Relaxed surfaces of Zr3W2GaC4 (P63/mmc)

Miller indices refer to the conventional cell with roughly a = 3.2 Å, c = 29.2 Å. A slab's termination, or an adsorbate's site, needn't be the most stable one. Unless it was free, the lattice is the bulk crystal's, which may come from another functional.

A (0001) slab (8 C, 2 Ga, 4 W and 6 Zr atoms), relaxed in r2SCAN with the first 13 atoms held:
20
Lattice="3.2251 0 0 -1.6126 2.793 0 0 0 42.0092" pbc="T T F"
Zr 0 1.862 11.996
C 1.613 0.931 13.363
Zr 0 0 14.747
C 0 1.862 16.131
Zr 1.613 0.931 17.498
C 0 0 18.924
W 0 1.862 20.015
Ga 1.613 0.931 21.994
W 0 1.862 23.974
C 0 0 25.065
Zr 1.613 0.931 26.49
C 0 1.862 27.857
Zr 0 0 29.241
Ga 0 1.862 7.451
W 1.613 0.931 9.492
C 0 0 10.559
C 1.613 0.931 30.624
Zr 0 1.862 31.974
C 0 0 33.458
W 1.613 0.931 34.494

A (10-10) slab (32 C, 8 Ga, 16 W and 24 Zr atoms), relaxed in r2SCAN:
80
Lattice="3.2251 0 0 0 28.9886 0 0 0 27.1032" pbc="T T F"
Zr 1.613 3.207 7.752
Ga 1.613 7.247 7.774
Zr 1.613 11.287 7.752
C 0 1.833 8.32
C 0 12.661 8.32
W 0 5.568 9.038
W 0 8.926 9.038
Zr 1.613 0.299 9.293
Zr 1.613 14.195 9.293
C 1.613 18.926 9.504
C 1.613 24.557 9.504
C 1.613 4.355 9.651
C 1.613 10.139 9.651
C 0 15.59 10.063
C 0 27.893 10.063
W 0 19.687 10.325
W 0 23.796 10.325
Zr 0 2.883 10.461
Zr 0 11.612 10.461
Zr 1.613 17.04 10.88
Zr 1.613 26.443 10.88
Ga 0 7.247 10.953
C 1.613 1.438 11.212
C 1.613 13.057 11.212
Ga 1.613 21.741 11.231
W 1.613 5.235 11.627
W 1.613 9.26 11.627
C 0 18.489 11.947
C 0 24.994 11.947
Zr 0 0.079 12.107
Zr 0 14.416 12.107
C 0 4.067 12.396
C 0 10.428 12.396
C 1.613 15.818 12.946
W 1.613 19.642 12.91
W 1.613 23.841 12.91
C 1.613 27.665 12.946
Zr 1.613 2.666 13.3
Zr 1.613 11.828 13.3
Ga 1.613 7.247 13.476
Ga 0 21.741 13.627
Zr 0 17.161 13.803
Zr 0 26.322 13.803
C 0 1.324 14.157
W 0 5.148 14.193
W 0 9.347 14.193
C 0 13.171 14.157
C 1.613 18.561 14.708
C 1.613 24.922 14.708
Zr 1.613 14.573 14.997
Zr 1.613 28.91 14.997
C 1.613 3.995 15.156
C 1.613 10.5 15.156
W 0 19.729 15.476
W 0 23.754 15.476
Ga 0 7.247 15.872
C 0 15.932 15.891
C 0 27.551 15.891
Zr 0 2.546 16.223
Zr 0 11.948 16.223
Ga 1.613 21.741 16.15
Zr 1.613 17.377 16.642
Zr 1.613 26.106 16.642
W 1.613 5.193 16.778
W 1.613 9.302 16.778
C 1.613 1.096 17.04
C 1.613 13.398 17.04
C 0 18.849 17.453
C 0 24.634 17.453
C 0 4.432 17.599
C 0 10.063 17.599
Zr 0 14.794 17.81
Zr 0 28.689 17.81
W 1.613 20.062 18.065
W 1.613 23.421 18.065
C 1.613 16.327 18.783
C 1.613 27.156 18.783
Ga 0 21.741 19.33
Zr 0 17.702 19.351
Zr 0 25.781 19.351

A (10-13) slab (32 C, 8 Ga, 16 W and 24 Zr atoms), relaxed in r2SCAN with the first 49 atoms held:
80
Lattice="3.2251 0 0 1.6126 30.1753 0 0 0 30.6427" pbc="T T F"
W 3.225 2.992 11.767
Zr 3.225 24.689 12.224
C 1.613 1.685 12.358
Zr 3.225 12.373 12.54
Zr 1.613 9.472 12.671
C 1.613 23.061 12.722
Zr 3.225 0.058 12.857
W 3.225 6.796 12.866
W 3.225 21.754 13.314
C 3.225 28.661 13.372
C 3.225 16.385 13.7
Ga 1.613 19.594 13.658
C 1.613 13.444 13.819
C 3.225 10.526 13.945
Zr 1.613 27.073 13.882
Ga 3.225 4.377 14.106
C 1.613 7.585 14.064
C 3.225 25.485 14.392
W 1.613 2.217 14.45
W 1.613 17.175 14.897
Zr 1.613 23.913 14.907
C 3.225 0.91 15.042
Zr 3.225 14.499 15.093
Zr 1.613 11.598 15.224
Zr 3.225 8.696 15.354
C 3.225 22.285 15.405
W 1.613 6.02 15.55
Zr 3.225 29.457 15.54
W 1.613 20.978 15.997
C 1.613 27.886 16.055
Ga 3.225 18.818 16.342
C 1.613 15.61 16.383
C 3.225 12.669 16.502
C 1.613 9.751 16.628
Zr 3.225 26.297 16.565
C 3.225 6.81 16.747
Ga 1.613 3.601 16.789
W 3.225 1.441 17.133
C 1.613 24.709 17.075
W 3.225 16.4 17.581
Zr 3.225 23.138 17.59
C 1.613 0.134 17.725
Zr 1.613 13.723 17.776
Zr 3.225 10.822 17.907
Zr 1.613 7.921 18.037
C 1.613 21.51 18.089
Zr 1.613 28.682 18.223
W 3.225 20.203 18.68
C 3.225 27.11 18.738
W 3.225 8.035 8.124
Ga 3.225 5.541 8.455
C 1.613 9.141 8.679
W 1.613 3.629 9.487
C 3.225 2.367 9.604
Zr 3.225 10.259 10.058
Zr 1.613 0.767 10.238
W 1.613 7.499 10.283
C 1.613 29.406 10.631
C 1.613 11.331 11.204
Zr 3.225 27.858 11.215
C 3.225 8.395 11.399
Ga 1.613 5.177 11.49
C 1.613 26.24 11.657
Ga 1.613 18.013 18.915
C 3.225 14.83 19.028
C 1.613 11.818 19.219
Zr 1.613 25.494 19.223
C 3.225 8.954 19.409
C 3.225 23.939 19.822
W 1.613 15.675 20.17
Zr 1.613 22.393 20.215
Zr 3.225 12.945 20.406
Zr 1.613 10.062 20.595
W 1.613 19.493 20.945
C 3.225 20.766 20.865
C 1.613 14.089 21.663
Ga 3.225 17.454 21.764
C 3.225 11.208 22.034
W 3.225 14.978 22.558
Zr 1.613 12.304 23.025

A (21-30) slab (80 C, 20 Ga, 40 W and 60 Zr atoms), relaxed in r2SCAN with the first 94 atoms held:
200
Lattice="8.5329 0 0 0 28.9886 0 0 0 28.0199" pbc="T T F"
Zr 6.704 2.751 11.723
Ga 6.704 7.247 11.723
Zr 6.704 11.743 11.723
C 6.704 15.879 11.723
W 6.704 19.762 11.723
W 6.704 23.721 11.723
C 6.704 27.604 11.723
C 0 1.384 12.075
W 0 5.268 12.075
W 0 9.227 12.075
C 0 13.11 12.075
Zr 0 17.245 12.075
Ga 0 21.741 12.075
Zr 0 26.238 12.075
Zr 1.828 0 12.426
C 1.828 4.176 12.426
C 1.828 10.318 12.426
Zr 1.828 14.494 12.426
C 1.828 18.671 12.426
C 1.828 24.812 12.426
Zr 3.657 2.751 12.778
Ga 3.657 7.247 12.778
Zr 3.657 11.743 12.778
C 3.657 15.879 12.778
W 3.657 19.762 12.778
W 3.657 23.721 12.778
C 3.657 27.604 12.778
C 5.485 1.384 13.13
W 5.485 5.268 13.13
W 5.485 9.227 13.13
C 5.485 13.11 13.13
Zr 5.485 17.245 13.13
Ga 5.485 21.741 13.13
Zr 5.485 26.238 13.13
Zr 7.314 0 13.482
C 7.314 4.176 13.482
C 7.314 10.318 13.482
Zr 7.314 14.494 13.482
C 7.314 18.671 13.482
C 7.314 24.812 13.482
Zr 0.609 2.751 13.834
Ga 0.609 7.247 13.834
Zr 0.609 11.743 13.834
C 0.609 15.879 13.834
W 0.609 19.762 13.834
W 0.609 23.721 13.834
C 0.609 27.604 13.834
C 2.438 1.384 14.186
W 2.438 5.268 14.186
W 2.438 9.227 14.186
C 2.438 13.11 14.186
Zr 2.438 17.245 14.186
Ga 2.438 21.741 14.186
Zr 2.438 26.238 14.186
Zr 4.266 0 14.538
C 4.266 4.176 14.538
C 4.266 10.318 14.538
Zr 4.266 14.494 14.538
C 4.266 18.671 14.538
C 4.266 24.812 14.538
Zr 6.095 2.751 14.89
Ga 6.095 7.247 14.89
Zr 6.095 11.743 14.89
C 6.095 15.879 14.89
W 6.095 19.762 14.89
W 6.095 23.721 14.89
C 6.095 27.604 14.89
C 7.923 1.384 15.242
W 7.923 5.268 15.242
W 7.923 9.227 15.242
C 7.923 13.11 15.242
Zr 7.923 17.245 15.242
Ga 7.923 21.741 15.242
Zr 7.923 26.238 15.242
Zr 1.219 0 15.593
C 1.219 4.176 15.593
C 1.219 10.318 15.593
Zr 1.219 14.494 15.593
C 1.219 18.671 15.593
C 1.219 24.812 15.593
Zr 3.047 2.751 15.945
Ga 3.047 7.247 15.945
Zr 3.047 11.743 15.945
C 3.047 15.879 15.945
W 3.047 19.762 15.945
W 3.047 23.721 15.945
C 3.047 27.604 15.945
C 4.876 1.384 16.297
W 4.876 5.268 16.297
W 4.876 9.227 16.297
C 4.876 13.11 16.297
Zr 4.876 17.245 16.297
Ga 4.876 21.741 16.297
Zr 4.876 26.238 16.297
Ga 1.904 7.247 7.702
C 5.345 4.296 8.356
W 3.728 5.494 8.449
W 3.728 9 8.449
C 5.345 10.198 8.356
Zr 7.339 2.716 8.612
Zr 7.339 11.778 8.612
Ga 7.52 7.247 8.738
C 0.539 1.298 8.911
C 0.539 13.196 8.911
C 2.438 4.226 9.275
W 0.77 5.43 9.315
W 0.77 9.064 9.315
C 2.438 10.268 9.275
Zr 2.349 14.598 9.278
Zr 2.349 28.885 9.278
Zr 4.301 2.796 9.641
Zr 4.301 11.699 9.641
C 4.264 16.049 9.645
C 4.264 27.434 9.645
C 6.144 1.476 9.849
C 6.144 13.019 9.849
W 6.167 5.212 9.999
Ga 4.534 7.247 10.041
W 6.167 9.283 9.999
Zr 6 17.3 10.051
Zr 6 26.182 10.051
Zr 7.941 0.091 10.341
C 7.972 4.117 10.255
C 7.972 10.377 10.255
Zr 7.941 14.404 10.341
C 7.934 18.872 10.428
C 7.934 24.611 10.428
Zr 1.243 2.701 10.56
Zr 1.243 11.793 10.56
C 1.239 15.826 10.596
C 1.239 27.657 10.596
C 3.052 1.299 10.842
C 3.052 13.195 10.842
Ga 1.383 7.247 10.962
Zr 3.039 17.212 11.033
W 1.048 19.841 10.975
Ga 2.847 21.741 11.004
W 1.048 23.642 10.975
Zr 3.039 26.271 11.033
W 3.128 5.231 11.163
W 3.128 9.264 11.163
Zr 4.878 14.518 11.256
Zr 4.878 28.965 11.256
C 4.908 4.108 11.393
C 4.908 10.386 11.393
C 4.937 18.718 11.38
C 4.937 24.765 11.38
C 6.643 4.224 16.64
C 6.643 10.271 16.64
C 6.673 18.603 16.627
C 6.673 24.88 16.627
Zr 6.703 0.024 16.764
Zr 6.703 14.47 16.764
W 8.453 19.725 16.857
W 8.453 23.758 16.857
Zr 0.008 2.718 16.987
W 1.999 5.346 17.045
Ga 0.201 7.247 17.016
W 1.999 9.148 17.045
Zr 0.008 11.776 16.987
Ga 1.665 21.741 17.058
C 8.529 15.793 17.178
C 8.529 27.69 17.178
C 1.809 1.331 17.424
C 1.809 13.163 17.424
Zr 1.804 17.195 17.46
Zr 1.804 26.288 17.46
C 3.647 4.377 17.592
C 3.647 10.117 17.592
Zr 3.64 14.585 17.679
Zr 3.64 28.898 17.679
C 3.608 18.611 17.765
C 3.608 24.872 17.765
Zr 5.58 2.806 17.969
Zr 5.58 11.688 17.969
W 5.413 19.706 18.02
Ga 7.046 21.741 17.979
W 5.413 23.777 18.02
C 5.436 15.97 18.171
C 5.436 27.513 18.171
C 7.316 1.554 18.375
C 7.316 12.94 18.375
Zr 7.279 17.29 18.379
Zr 7.279 26.193 18.379
Zr 0.699 0.103 18.742
Zr 0.699 14.391 18.742
C 0.609 18.72 18.745
W 2.277 19.925 18.705
W 2.277 23.558 18.705
C 0.609 24.762 18.745
C 2.508 15.793 19.109
C 2.508 27.69 19.109
Ga 4.06 21.741 19.282
Zr 4.241 17.211 19.408
Zr 4.241 26.272 19.408
W 7.852 19.988 19.571
W 7.852 23.495 19.571
C 6.236 18.791 19.664
C 6.236 24.692 19.664
Ga 1.143 21.741 20.318

A (20-21) slab (64 C, 16 Ga, 32 W and 48 Zr atoms), relaxed in r2SCAN with the first 67 atoms held:
160
Lattice="3.2251 0 0 1.6126 58.0445 0 0 0 28.2193" pbc="T T F"
C 1.613 53.604 11.816
Zr 1.613 17.001 11.917
Ga 3.225 36.015 11.901
Zr 1.613 57.776 12.017
Ga 1.613 21.492 12.134
Zr 3.225 40.505 12.117
C 3.225 3.903 12.218
Zr 1.613 25.983 12.35
C 3.225 44.636 12.316
C 3.225 10.037 12.514
C 1.613 30.114 12.549
W 3.225 48.515 12.503
Zr 3.225 14.209 12.715
W 1.613 33.993 12.736
W 3.225 52.469 12.694
C 3.225 18.38 12.916
W 1.613 37.947 12.926
C 3.225 56.348 12.881
Zr 1.613 2.434 13.08
C 1.613 41.826 13.113
C 3.225 24.515 13.211
Ga 1.613 6.925 13.296
Zr 1.613 45.956 13.312
Zr 3.225 28.686 13.412
Zr 1.613 11.416 13.512
Ga 1.613 50.447 13.528
C 3.225 32.858 13.613
C 1.613 15.547 13.711
Zr 1.613 54.938 13.745
C 3.225 1.024 13.944
W 1.613 19.426 13.898
C 3.225 38.992 13.909
W 3.225 4.903 14.131
W 1.613 23.38 14.089
Zr 3.225 43.164 14.11
W 3.225 8.858 14.321
C 1.613 27.259 14.276
C 3.225 47.335 14.311
C 3.225 12.736 14.508
Zr 1.613 31.389 14.475
C 3.225 53.47 14.606
Zr 3.225 16.867 14.707
Ga 1.613 35.88 14.691
Zr 3.225 57.641 14.807
Ga 3.225 21.358 14.923
Zr 1.613 40.371 14.907
C 1.613 3.768 15.008
Zr 3.225 25.849 15.14
C 1.613 44.502 15.106
C 1.613 9.903 15.304
C 3.225 29.979 15.339
W 1.613 48.381 15.293
Zr 1.613 14.074 15.505
W 3.225 33.858 15.526
W 1.613 52.335 15.484
C 1.613 18.246 15.706
W 3.225 37.813 15.716
C 1.613 56.214 15.67
Zr 3.225 2.3 15.869
C 3.225 41.692 15.903
C 1.613 24.38 16.001
Ga 3.225 6.791 16.086
Zr 3.225 45.822 16.102
Zr 1.613 28.552 16.202
Zr 3.225 11.282 16.302
Ga 3.225 50.313 16.318
C 1.613 32.723 16.403
Zr 1.613 2.885 7.612
Ga 1.613 7.203 7.825
Zr 1.613 11.56 8.042
C 3.225 1.523 8.209
W 3.225 5.306 8.841
C 3.225 12.84 8.769
W 3.225 8.991 9.024
Zr 1.613 31.731 9.004
C 3.225 48.036 9.002
Ga 1.613 36.137 9.16
Zr 3.225 58.029 9.205
C 3.225 53.392 9.309
Zr 1.613 40.535 9.402
C 1.613 4.092 9.475
C 3.225 30.388 9.632
C 1.613 44.836 9.672
C 1.613 10.143 9.76
Zr 1.613 14.309 9.933
W 1.613 48.713 9.861
C 1.613 56.625 9.982
W 3.225 34.186 10.134
W 1.613 52.571 10.068
C 3.225 41.743 10.166
Zr 3.225 2.614 10.311
W 3.225 37.974 10.322
Zr 3.225 46.014 10.336
C 1.613 18.799 10.431
Ga 3.225 7.058 10.707
Zr 3.225 11.532 10.743
C 1.613 24.336 10.697
Zr 1.613 28.863 10.653
C 1.613 33 10.827
Zr 3.225 55.164 10.797
C 3.225 15.584 10.859
Ga 3.225 50.582 10.915
C 1.613 1.148 11.091
C 1.613 39.105 11.105
Zr 1.613 43.324 11.183
W 3.225 19.558 11.252
W 1.613 5.021 11.43
W 3.225 23.503 11.442
C 3.225 27.497 11.446
C 1.613 47.527 11.496
W 1.613 9.01 11.622
C 1.613 12.907 11.662
Zr 3.225 31.549 11.71
Zr 3.225 54.779 16.509
C 3.225 15.376 16.558
W 3.225 19.273 16.598
C 1.613 38.909 16.702
C 1.613 0.786 16.773
W 1.613 4.78 16.777
W 3.225 23.262 16.789
Zr 1.613 43.059 16.891
W 1.613 8.725 16.967
C 3.225 27.135 17.128
C 1.613 47.2 17.082
Ga 3.225 35.758 17.318
C 1.613 12.699 17.36
Zr 3.225 31.163 17.423
C 1.613 53.33 17.39
C 3.225 3.946 17.522
Zr 1.613 16.751 17.476
Ga 1.613 21.225 17.513
Zr 1.613 57.464 17.567
C 3.225 9.484 17.789
Zr 3.225 40.274 17.804
Zr 1.613 25.669 17.908
W 3.225 48.296 17.906
W 1.613 33.757 18.147
C 3.225 44.432 18.086
W 3.225 52.143 18.081
C 1.613 29.703 18.238
Zr 3.225 13.974 18.286
W 1.613 37.676 18.328
C 3.225 18.139 18.459
C 3.225 55.94 18.586
C 3.225 24.191 18.744
C 1.613 41.714 18.833
C 3.225 32.939 18.911
Zr 1.613 45.842 18.863
Zr 3.225 28.298 19.014
Ga 1.613 50.172 19.023
W 1.613 19.292 19.195
C 3.225 38.425 19.167
Zr 1.613 54.597 19.214
C 1.613 15.443 19.45
W 1.613 22.977 19.378
Zr 3.225 42.893 19.672
C 1.613 26.76 20.01
Zr 3.225 16.723 20.177
Ga 3.225 21.08 20.394
Zr 3.225 25.398 20.607

A (10-17) slab (80 C, 20 Ga, 40 W and 60 Zr atoms), relaxed in r2SCAN with the first 76 atoms held:
200
Lattice="6.4503 0 0 1.6126 34.9656 0 0 0 27.3674" pbc="T T F"
C 3.225 5.431 12.131
C 6.45 5.431 12.131
Zr 1.613 10.455 12.151
Zr 4.838 10.455 12.151
C 3.225 15.479 12.171
C 6.45 15.479 12.171
C 1.613 8.266 12.921
C 4.838 8.266 12.921
Zr 3.225 13.256 12.917
Zr 6.45 13.256 12.917
W 3.225 3.485 13.065
W 6.45 3.485 13.065
Ga 1.613 18.546 13.116
Ga 4.838 18.546 13.116
W 3.225 33.606 13.167
W 6.45 33.606 13.167
C 1.613 22.133 13.289
C 4.838 22.133 13.289
Zr 3.225 23.835 13.314
Zr 6.45 23.835 13.314
C 1.613 25.489 13.307
C 4.838 25.489 13.307
Zr 3.225 27.157 13.309
Zr 6.45 27.157 13.309
C 1.613 28.825 13.311
C 4.838 28.825 13.311
Zr 3.225 30.479 13.303
Zr 6.45 30.479 13.303
C 1.613 32.181 13.328
C 4.838 32.181 13.328
Ga 3.225 0.802 13.502
Ga 6.45 0.802 13.502
W 3.225 20.707 13.451
W 6.45 20.707 13.451
W 1.613 15.863 13.553
W 4.838 15.863 13.553
Zr 1.613 6.092 13.7
Zr 4.838 6.092 13.7
C 3.225 11.082 13.697
C 6.45 11.082 13.697
C 1.613 3.869 14.447
C 4.838 3.869 14.447
Zr 3.225 8.893 14.467
Zr 6.45 8.893 14.467
C 1.613 13.917 14.486
C 4.838 13.917 14.486
C 3.225 6.704 15.236
C 6.45 6.704 15.236
Zr 1.613 11.695 15.233
Zr 4.838 11.695 15.233
W 1.613 1.923 15.38
W 4.838 1.923 15.38
Ga 3.225 16.984 15.431
Ga 6.45 16.984 15.431
W 1.613 32.045 15.482
W 4.838 32.045 15.482
C 3.225 20.571 15.605
C 6.45 20.571 15.605
Zr 1.613 22.273 15.63
Zr 4.838 22.273 15.63
C 3.225 23.927 15.622
C 6.45 23.927 15.622
Zr 1.613 25.595 15.624
Zr 4.838 25.595 15.624
C 3.225 27.263 15.626
C 6.45 27.263 15.626
Zr 1.613 28.917 15.619
Zr 4.838 28.917 15.619
C 3.225 30.619 15.644
C 6.45 30.619 15.644
W 1.613 19.146 15.766
W 4.838 19.146 15.766
Ga 3.225 34.206 15.817
Ga 6.45 34.206 15.817
W 3.225 14.302 15.868
W 6.45 14.302 15.868
Zr 4.755 13.561 7.649
C 6.482 8.159 7.724
C 6.45 18.748 7.989
C 4.866 11.558 8.328
Zr 6.449 16.524 8.468
Ga 1.81 21.55 8.463
Ga 4.629 21.562 8.464
C 6.447 0.261 8.631
Ga 6.427 3.795 8.594
W 6.37 6.516 8.649
C 1.613 28.552 8.586
C 4.836 28.552 8.585
Zr 3.224 30.266 8.647
Zr 6.449 30.264 8.646
C 1.611 31.909 8.581
C 4.837 31.91 8.578
C 3.216 0.275 8.657
Ga 3.241 3.627 8.73
C 1.591 25.061 8.685
C 4.852 25.062 8.687
Zr 3.224 26.969 8.697
Zr 6.449 26.96 8.7
Zr 3.223 33.505 8.69
Zr 6.45 33.499 8.684
W 3.279 6.156 8.882
Zr 4.918 9.357 8.94
C 6.356 14.282 8.912
W 1.593 1.501 8.954
W 4.842 1.488 8.978
Zr 1.58 8.992 9.03
C 3.293 14.091 9.002
W 3.221 23.794 8.975
W 6.448 23.759 8.973
W 1.474 18.967 9.265
W 4.985 18.974 9.271
C 1.66 17.011 9.802
C 4.798 17.043 9.838
C 1.561 6.916 9.854
C 4.849 6.941 9.908
Zr 3.284 12.068 9.883
Zr 6.411 12.133 9.855
C 6.489 9.838 10.426
C 3.23 9.814 10.457
Zr 1.651 14.816 10.469
Zr 4.799 14.869 10.557
W 4.807 4.914 10.842
W 1.65 4.958 10.791
Ga 3.222 20.114 10.832
W 0.002 0.063 10.923
W 3.229 0.059 10.938
C 3.224 27.033 10.928
C 6.449 27.034 10.924
C 3.225 30.339 10.904
C 6.45 30.34 10.904
Ga 6.458 20.094 10.952
C 3.225 23.69 11.008
C 6.449 23.667 10.996
Zr 1.612 28.703 10.97
Zr 4.836 28.702 10.97
Zr 1.612 31.972 10.965
Zr 4.838 31.97 10.964
C 3.226 33.633 10.969
C 6.449 33.632 10.967
Zr 1.609 25.401 11.056
Zr 4.84 25.4 11.055
W 3.214 17.392 11.189
W 1.621 22.19 11.211
W 4.83 22.188 11.211
Ga 1.606 2.329 11.298
Ga 4.843 2.3 11.329
C 1.614 12.644 11.315
C 4.851 12.619 11.334
Zr 6.442 7.634 11.427
Zr 3.238 7.686 11.397
W 6.459 17.388 11.379
Zr 6.454 4.522 15.995
Zr 3.221 4.522 16.102
C 1.603 9.508 16.055
C 4.85 9.495 16.069
C 6.446 2.316 16.785
C 3.247 2.362 16.812
C 6.5 12.319 16.812
C 3.172 12.358 16.818
Zr 1.639 7.25 16.857
Zr 4.804 7.262 16.889
W 0.12 0.347 17.496
W 3.104 0.438 17.479
Zr 6.471 10.038 17.528
Zr 3.216 10.088 17.481
C 1.55 5.042 17.603
C 4.89 5.064 17.617
W 3.207 30.486 17.691
W 6.457 30.487 17.691
W 4.855 13.142 17.779
W 3.196 17.775 17.778
W 6.456 17.777 17.778
Zr 3.22 20.747 17.906
Zr 6.448 20.748 17.907
Zr 3.226 23.987 17.909
Zr 6.45 23.986 17.909
Zr 3.232 27.29 17.896
Zr 6.457 27.283 17.9
C 1.639 29.192 17.946
Ga 4.822 15.65 18.026
C 1.602 19.029 18.05
C 4.826 19.005 18.024
C 1.611 22.352 17.998
C 4.836 22.352 18.004
C 1.613 25.714 17.999
C 4.84 25.711 17.996
C 4.85 29.223 17.986
W 1.6 12.618 18.094
Ga 1.591 15.42 18.081
Ga 5.544 32.928 18.128
Ga 1.757 32.623 18.244
Zr 1.505 2.931 18.414
Zr 4.945 2.919 18.361
C 3.154 8.133 18.42
C 6.601 7.951 18.534
C 1.616 0.51 18.715
Zr 6.429 5.59 19.036
C 1.614 10.863 18.993
C 6.423 3.609 19.721
Zr 1.714 8.69 19.745
